Relaxed point defects in LaSiSbO6 (P312)

Each is one defect in a periodic cell, named by the atoms that it adds and removes. Nearby atoms may have rearranged, and its site needn't be the most stable one. Unless it was free, the lattice is the bulk crystal's, which may come from another functional.

F in place of one O atom (FLa8O47Sb8Si8, charge -1), loosely relaxed in r2SCAN:
72
Lattice="-5.0159 -8.6877 0 -10.0317 0 0 0 0 -10.4456" pbc="T T T"
La -7.509 -4.343 -10.42
La -2.548 -4.178 -10.413
La -4.818 -0.052 -10.421
O -1.404 -2.421 -9.01
O -3.855 -1.876 -9.014
O -2.135 -0.018 -8.993
O -9.305 -6.843 -8.876
O -11.418 -5.404 -8.862
F -4.896 -7.217 -8.814
O -4.431 -4.685 -8.791
O -8.776 -1.446 -8.824
O -6.369 -0.369 -8.759
O -9.214 -4.289 -8.731
O -6.612 -2.832 -8.728
O -6.707 -5.764 -8.635
Sb -12.474 -7.245 -8.202
Si -2.474 -1.437 -7.904
Sb -7.715 -7.228 -7.784
Si -10.081 -5.573 -7.803
Sb -4.899 -3.027 -7.786
Sb -9.9 -2.719 -7.781
Si -7.275 -1.455 -7.754
Si -5.209 -5.859 -7.658
O -11.047 -6.731 -6.857
O -3.135 -2.786 -6.901
O -0.989 -1.336 -6.888
O -3.327 -0.205 -6.901
O -3.751 -6.245 -6.806
O -7.788 -0.094 -6.765
O -8.714 -5.952 -6.664
O -10.573 -4.216 -6.685
O -8.293 -2.53 -6.67
O -6.121 -7.014 -6.635
O -5.525 -4.487 -6.603
O -5.862 -1.755 -6.645
La -14.759 -8.578 -5.327
La -10.244 -8.516 -5.331
La -12.587 -4.613 -5.335
La -7.543 -4.352 -5.232
O -9.135 -7.045 -3.664
O -11.449 -6.03 -3.665
O -9.378 -4.531 -3.656
O -4.369 -4.422 -3.652
O -1.713 -2.743 -3.741
O -9.035 -1.612 -3.668
O -4.022 -1.505 -3.728
O -1.789 -0.131 -3.729
O -4.11 -6.93 -3.641
O -6.438 -5.876 -3.63
O -6.743 -2.68 -3.63
O -6.992 -0.126 -3.643
Si -2.514 -1.459 -2.756
Sb -7.442 -7.264 -2.666
Sb -10.078 -2.975 -2.688
Sb -5.036 -2.848 -2.663
Si -9.986 -5.866 -2.59
Si -4.974 -5.746 -2.575
Si -7.586 -1.472 -2.586
Sb -12.53 -7.252 -2.525
O -5.802 -7.007 -1.56
O -8.519 -5.984 -1.564
O -10.66 -4.521 -1.588
O -8.455 -2.66 -1.552
O -3.387 -2.591 -1.637
O -1.081 -1.677 -1.64
O -6.098 -1.572 -1.564
O -3.024 -0.129 -1.628
O -10.832 -7.078 -1.547
O -3.498 -5.879 -1.528
O -5.591 -4.417 -1.544
O -8.217 -0.125 -1.541
La -10.16 -0.256 -0.041

F in place of one O atom (FLa8O47Sb8Si8, atomic moments summing to 0.8 μB), loosely relaxed in r2SCAN:
72
Lattice="-5.0159 -8.6877 0 -10.0317 0 0 0 0 -10.4456" pbc="T T T"
La -7.522 -4.319 -10.439
F -4.647 -7.079 -8.961
O -1.503 -2.499 -8.974
O -3.908 -1.721 -8.956
O -9.264 -6.915 -8.864
O -11.458 -5.655 -8.883
O -8.867 -1.506 -8.855
O -2.017 -0.031 -8.943
O -4.428 -4.568 -8.846
O -9.32 -4.358 -8.81
O -6.634 -2.751 -8.794
O -6.604 -0.259 -8.834
O -6.637 -5.791 -8.729
Sb -12.458 -7.25 -8.004
Si -2.482 -1.426 -7.872
Sb -7.637 -7.221 -7.803
Si -10.051 -5.659 -7.813
Sb -4.942 -2.948 -7.81
Sb -9.957 -2.791 -7.805
Si -7.391 -1.463 -7.791
Si -5.162 -5.779 -7.739
O -3.675 -6.095 -6.872
O -3.213 -2.732 -6.867
O -1.003 -1.426 -6.853
O -10.957 -6.836 -6.794
O -3.242 -0.155 -6.846
O -7.962 -0.111 -6.782
O -5.988 -7.004 -6.737
O -8.64 -5.919 -6.714
O -5.561 -4.446 -6.669
O -10.627 -4.314 -6.746
O -8.325 -2.593 -6.726
O -5.943 -1.657 -6.717
La -14.895 -8.634 -5.262
La -12.587 -4.518 -5.277
La -10.14 -8.586 -5.247
La -7.526 -4.346 -5.217
O -9.142 -7.034 -3.651
O -4.123 -6.938 -3.66
O -11.458 -6 -3.663
O -9.386 -4.517 -3.656
O -4.4 -4.426 -3.657
O -1.711 -2.729 -3.721
O -9.037 -1.605 -3.662
O -4.021 -1.535 -3.696
O -1.832 -0.139 -3.701
O -6.452 -5.91 -3.642
O -6.74 -2.668 -3.629
O -6.97 -0.128 -3.641
Sb -10.07 -2.966 -2.673
Si -2.527 -1.469 -2.71
Sb -7.464 -7.261 -2.633
Sb -12.536 -7.246 -2.557
Si -9.999 -5.852 -2.593
Si -4.988 -5.766 -2.589
Sb -5.053 -2.869 -2.635
Si -7.581 -1.457 -2.586
O -10.849 -7.059 -1.555
O -5.807 -7.023 -1.567
O -8.534 -5.974 -1.551
O -10.659 -4.511 -1.581
O -5.62 -4.444 -1.553
O -3.397 -2.617 -1.61
O -1.094 -1.684 -1.621
O -3.05 -0.134 -1.597
O -3.512 -5.883 -1.546
O -8.455 -2.642 -1.549
O -6.102 -1.58 -1.549
O -8.207 -0.112 -1.549
La -10.159 -0.238 -0.064
La -2.532 -4.215 -0.002
La -4.876 -0.021 -0.01

F in place of one O atom (FLa16O95Sb16Si16, charge +1), loosely relaxed in r2SCAN:
144
Lattice="10.0317 -8.6877 0 -10.0317 -8.6877 0 0 -8.6877 -10.4456" pbc="T T T"
F -9.073 -15.776 -9.06
O -1.651 -20.029 -8.868
O 3.376 -20.01 -8.893
O -3.964 -18.958 -8.891
O 1.067 -18.949 -8.901
O 6.082 -18.935 -8.891
O -6.888 -17.483 -8.893
O -1.895 -17.481 -8.903
O 3.145 -17.475 -8.889
O 8.174 -17.467 -8.881
O -4.177 -15.672 -8.886
O 0.863 -15.677 -8.892
O 5.892 -15.663 -8.897
O -6.494 -14.609 -8.878
O -1.455 -14.611 -8.903
O 3.567 -14.6 -8.889
O -4.399 -13.132 -8.905
O 0.626 -13.143 -8.894
O 5.65 -13.132 -8.876
O -1.633 -11.311 -8.918
O 3.367 -11.338 -8.892
O 1.056 -10.272 -8.906
O -1.409 -23.278 -8.834
O 0.607 -21.848 -8.816
Sb -2.504 -15.918 -7.852
Si 2.512 -10.147 -7.857
Sb 0.012 -20.215 -7.828
Si -2.508 -18.806 -7.84
Si 2.535 -18.808 -7.843
Sb -7.443 -15.949 -7.815
Sb 2.523 -15.916 -7.842
Sb 7.533 -15.927 -7.836
Si -4.991 -14.453 -7.843
Si 0.009 -14.479 -7.848
Si 5.029 -14.468 -7.84
Sb -4.995 -11.567 -7.849
Sb 0.01 -11.584 -7.847
Sb 5.023 -11.572 -7.833
Si -2.488 -10.131 -7.843
Si -0.096 -23.028 -7.687
O -8.597 -14.66 -6.895
O -3.352 -20 -6.779
O 1.679 -20.011 -6.797
O -1.033 -18.902 -6.801
O 3.995 -18.946 -6.794
O -3.129 -17.469 -6.803
O 1.907 -17.48 -6.796
O -5.838 -15.653 -6.759
O -0.844 -15.675 -6.803
O 4.186 -15.673 -6.797
O -3.53 -14.585 -6.808
O 1.473 -14.609 -6.793
O 6.498 -14.61 -6.794
O -5.624 -13.128 -6.803
O -0.611 -13.141 -6.803
O 4.418 -13.133 -6.779
O -3.33 -11.342 -6.808
O 1.668 -11.33 -6.798
O -1.026 -10.267 -6.8
O 3.969 -10.245 -6.802
O -3.101 -8.797 -6.788
O 1.86 -8.785 -6.835
O -0.828 -6.969 -6.78
O -0.612 -21.743 -6.688
La -4.982 -17.394 -5.213
La 5.014 -17.367 -5.221
La 0.017 -17.34 -5.222
La -7.492 -13.014 -5.231
La -2.492 -13.035 -5.223
La 2.507 -13.035 -5.217
La 7.434 -13.021 -5.195
La -0.013 -8.718 -5.208
O 1.041 -18.961 -3.679
O -1.896 -17.499 -3.67
O 3.121 -17.488 -3.657
O -4.158 -15.685 -3.66
O -6.475 -14.608 -3.676
O -4.392 -13.144 -3.664
O 8.366 -11.352 -3.689
O -6.679 -11.345 -3.668
O -1.658 -11.336 -3.661
O 3.349 -11.344 -3.652
O -3.976 -10.269 -3.663
O 1.039 -10.274 -3.661
O 6.051 -10.296 -3.666
O -1.896 -8.8 -3.671
O 3.129 -8.805 -3.674
O -4.174 -6.988 -3.663
O 0.853 -7.005 -3.688
O -1.466 -5.927 -3.686
O 0.64 -4.477 -3.694
O 0.852 -15.678 -3.645
O -1.457 -14.617 -3.646
O 3.542 -14.617 -3.647
O 0.617 -13.146 -3.65
O 5.603 -13.147 -3.643
Sb 0.005 -2.924 -2.665
Sb -2.499 -15.936 -2.609
Sb 2.506 -15.931 -2.596
Si -5.009 -14.481 -2.62
Si 0.006 -14.482 -2.595
Si 5.005 -14.488 -2.599
Sb -5.015 -11.585 -2.617
Sb -0.003 -11.587 -2.607
Sb 4.997 -11.59 -2.592
Si 7.515 -10.154 -2.637
Si -7.529 -10.137 -2.62
Si -2.508 -10.134 -2.617
Si 2.504 -10.131 -2.617
Sb -2.508 -7.233 -2.628
Sb 2.513 -7.24 -2.634
Si 0.004 -5.805 -2.641
O -0.839 -15.701 -1.551
O -3.544 -14.62 -1.564
O -5.626 -13.147 -1.572
O 6.673 -11.352 -1.577
O -8.393 -11.335 -1.578
O -3.357 -11.334 -1.565
O 1.656 -11.33 -1.561
O -6.066 -10.276 -1.572
O -1.043 -10.267 -1.568
O 3.967 -10.263 -1.56
O 8.978 -10.316 -1.599
O -8.155 -8.808 -1.566
O -3.12 -8.794 -1.577
O 1.89 -8.794 -1.58
O 6.922 -8.82 -1.568
O -5.86 -7.008 -1.558
O -0.843 -6.999 -1.59
O 4.17 -6.995 -1.58
O -3.55 -5.925 -1.568
O 1.467 -5.929 -1.589
O -0.616 -4.467 -1.604
O 1.473 -14.606 -1.548
O 4.384 -13.153 -1.545
O -0.615 -13.147 -1.549
La -0.064 -0.151 -0.086
La -2.517 -13.023 -0.008
La 2.499 -12.992 -0.002
La -4.983 -8.7 -0.018
La 0.003 -8.667 -0.02
La 5.019 -8.672 -0.012
La -2.493 -4.346 -0.02
La 2.51 -4.346 -0.02

F in place of one O atom (FLa8O47Sb8Si8, charge +1), loosely relaxed in HSE06:
72
Lattice="-5.0159 -8.6877 0 -10.0317 0 0 0 0 -10.4456" pbc="T T T"
F -14.001 -7.116 -9.152
O -9.158 -6.976 -8.868
O -11.488 -5.909 -8.874
O -9.389 -4.438 -8.869
O -6.663 -2.651 -8.852
O -1.63 -2.63 -8.898
O -8.977 -1.571 -8.889
O -3.947 -1.571 -8.885
O -6.859 -0.107 -8.88
O -1.864 -0.084 -8.866
O -6.415 -5.916 -8.816
O -4.439 -4.454 -8.803
Sb -12.449 -7.253 -7.837
Sb -7.514 -7.238 -7.82
Si -9.994 -5.759 -7.827
Sb -10.017 -2.881 -7.841
Sb -5.005 -2.826 -7.818
Si -7.522 -1.437 -7.839
Si -2.484 -1.438 -7.835
Si -5.129 -5.63 -7.667
O -3.591 -5.974 -6.94
O -10.864 -6.959 -6.76
O -5.852 -6.964 -6.766
O -8.536 -5.907 -6.789
O -10.628 -4.432 -6.788
O -8.373 -2.614 -6.785
O -3.339 -2.646 -6.795
O -1.028 -1.577 -6.8
O -6.054 -1.53 -6.787
O -8.167 -0.072 -6.845
O -3.108 -0.102 -6.785
O -5.627 -4.349 -6.676
La -10.009 -8.681 -5.193
La -12.534 -4.348 -5.207
La -7.594 -4.314 -5.175
La -10.036 -0.031 -5.202
O -4.171 -6.998 -3.676
O -11.511 -5.951 -3.663
O -9.444 -4.482 -3.653
O -4.396 -4.454 -3.652
O -1.674 -2.674 -3.684
O -9.009 -1.624 -3.669
O -3.997 -1.595 -3.653
O -6.925 -0.13 -3.662
O -1.912 -0.116 -3.669
O -9.184 -7.005 -3.643
O -6.493 -5.916 -3.644
O -6.691 -2.669 -3.635
Sb -12.557 -7.259 -2.621
Sb -7.52 -7.239 -2.609
Si -10.051 -5.821 -2.6
Si -5.015 -5.8 -2.615
Sb -10.051 -2.931 -2.626
Sb -5.034 -2.909 -2.604
Si -7.54 -1.461 -2.609
Si -2.533 -1.458 -2.638
O -10.9 -7.022 -1.577
O -5.857 -7.019 -1.574
O -8.576 -5.942 -1.555
O -3.544 -5.932 -1.583
O -10.685 -4.474 -1.574
O -5.623 -4.467 -1.553
O -8.414 -2.661 -1.559
O -3.371 -2.659 -1.579
O -6.074 -1.6 -1.556
O -1.07 -1.628 -1.603
O -8.17 -0.126 -1.588
O -3.109 -0.12 -1.572
La -10.1 -0.145 -0.089
La -10.007 -8.676 -0.026
La -7.513 -4.335 -0.011
La -2.539 -4.331 -0.014

F in place of one O atom (FLa8O47Sb8Si8, atomic moments summing to 0.8 μB), relaxed in HSE06:
72
Lattice="-5.0159 -8.6877 0 -10.0317 0 0 0 0 -10.4456" pbc="T T T"
La -7.522 -4.323 -10.434
F -4.649 -7.063 -8.967
O -1.509 -2.513 -8.968
O -3.917 -1.711 -8.951
O -9.251 -6.925 -8.852
O -11.454 -5.679 -8.866
O -2.007 -0.031 -8.938
O -4.429 -4.546 -8.843
O -9.319 -4.363 -8.797
O -6.642 -2.743 -8.784
O -8.884 -1.51 -8.845
O -6.619 -0.247 -8.817
O -6.636 -5.787 -8.721
Sb -12.449 -7.253 -7.963
Si -2.484 -1.426 -7.875
Sb -7.624 -7.221 -7.802
Si -10.044 -5.67 -7.804
Sb -4.95 -2.939 -7.81
Sb -9.965 -2.799 -7.804
Si -7.405 -1.459 -7.783
Si -5.151 -5.772 -7.744
O -3.664 -6.08 -6.874
O -3.228 -2.724 -6.869
O -1.005 -1.44 -6.855
O -10.944 -6.848 -6.777
O -7.975 -0.11 -6.769
O -3.229 -0.148 -6.85
O -5.979 -6.997 -6.741
O -8.63 -5.928 -6.71
O -5.558 -4.441 -6.675
O -10.624 -4.32 -6.744
O -8.34 -2.594 -6.721
O -5.952 -1.658 -6.714
La -14.914 -8.641 -5.26
La -12.581 -4.49 -5.272
La -10.122 -8.607 -5.238
La -7.528 -4.345 -5.215
O -9.143 -7.033 -3.653
O -4.124 -6.945 -3.667
O -11.466 -5.995 -3.667
O -9.389 -4.508 -3.658
O -4.404 -4.426 -3.661
O -1.698 -2.723 -3.715
O -9.033 -1.609 -3.666
O -4.016 -1.548 -3.691
O -1.842 -0.134 -3.697
O -6.46 -5.916 -3.647
O -6.726 -2.668 -3.632
O -6.968 -0.123 -3.646
Sb -10.063 -2.96 -2.674
Si -2.524 -1.47 -2.706
Sb -7.471 -7.26 -2.637
Sb -12.539 -7.246 -2.572
Si -10.004 -5.847 -2.602
Si -4.994 -5.77 -2.599
Sb -5.047 -2.875 -2.635
Si -7.574 -1.457 -2.595
O -10.859 -7.055 -1.569
O -5.818 -7.025 -1.582
O -8.538 -5.975 -1.563
O -3.513 -5.891 -1.563
O -10.658 -4.502 -1.593
O -5.62 -4.444 -1.565
O -8.448 -2.645 -1.56
O -3.392 -2.627 -1.614
O -1.084 -1.677 -1.626
O -6.093 -1.583 -1.563
O -8.202 -0.109 -1.564
O -3.055 -0.13 -1.603
La -10.155 -0.222 -0.066
La -2.522 -4.238 -0.001
La -4.893 -0.02 -0.01

F in place of one O atom (FLa8O47Sb8Si8, charge -1), relaxed in HSE06:
72
Lattice="-5.0159 -8.6877 0 -10.0317 0 0 0 0 -10.4456" pbc="T T T"
La -7.507 -4.342 -10.419
La -2.536 -4.203 -10.41
La -4.838 -0.054 -10.42
O -1.414 -2.434 -9.006
O -3.866 -1.856 -9.005
O -2.118 -0.015 -8.987
O -9.291 -6.86 -8.877
O -11.415 -5.432 -8.866
F -4.883 -7.189 -8.835
O -4.429 -4.654 -8.797
O -8.797 -1.453 -8.822
O -6.391 -0.363 -8.755
O -9.222 -4.295 -8.739
O -6.618 -2.823 -8.732
O -6.698 -5.761 -8.644
Sb -12.48 -7.254 -8.158
Si -2.474 -1.434 -7.906
Sb -7.699 -7.224 -7.794
Si -10.077 -5.588 -7.813
Sb -4.909 -3.012 -7.795
Sb -9.908 -2.731 -7.79
Si -7.293 -1.455 -7.755
Si -5.195 -5.845 -7.673
O -11.037 -6.749 -6.858
O -3.154 -2.777 -6.906
O -0.986 -1.353 -6.895
O -3.311 -0.19 -6.905
O -3.744 -6.221 -6.805
O -7.805 -0.1 -6.754
O -6.107 -7.007 -6.657
O -8.704 -5.956 -6.679
O -10.577 -4.228 -6.703
O -8.307 -2.541 -6.68
O -5.873 -1.751 -6.653
O -5.527 -4.476 -6.621
La -14.785 -8.58 -5.321
La -10.228 -8.537 -5.322
La -12.579 -4.592 -5.328
La -7.541 -4.355 -5.229
O -9.135 -7.04 -3.659
O -11.455 -6.026 -3.664
O -9.381 -4.518 -3.653
O -1.7 -2.736 -3.723
O -9.028 -1.613 -3.663
O -4.019 -1.52 -3.712
O -1.802 -0.126 -3.711
O -4.11 -6.94 -3.636
O -6.445 -5.887 -3.625
O -4.372 -4.426 -3.646
O -6.728 -2.682 -3.625
O -6.984 -0.123 -3.64
Sb -7.452 -7.264 -2.657
Sb -10.07 -2.966 -2.681
Sb -5.029 -2.857 -2.654
Si -2.514 -1.46 -2.738
Si -9.989 -5.859 -2.594
Si -4.979 -5.755 -2.575
Si -7.576 -1.472 -2.587
Sb -12.528 -7.253 -2.534
O -10.84 -7.07 -1.553
O -5.813 -7.011 -1.563
O -8.522 -5.981 -1.567
O -10.658 -4.51 -1.595
O -8.449 -2.658 -1.554
O -3.385 -2.6 -1.628
O -1.071 -1.672 -1.633
O -6.088 -1.579 -1.568
O -3.032 -0.125 -1.62
O -3.499 -5.893 -1.532
O -5.59 -4.421 -1.547
O -8.205 -0.121 -1.545
La -10.153 -0.241 -0.044
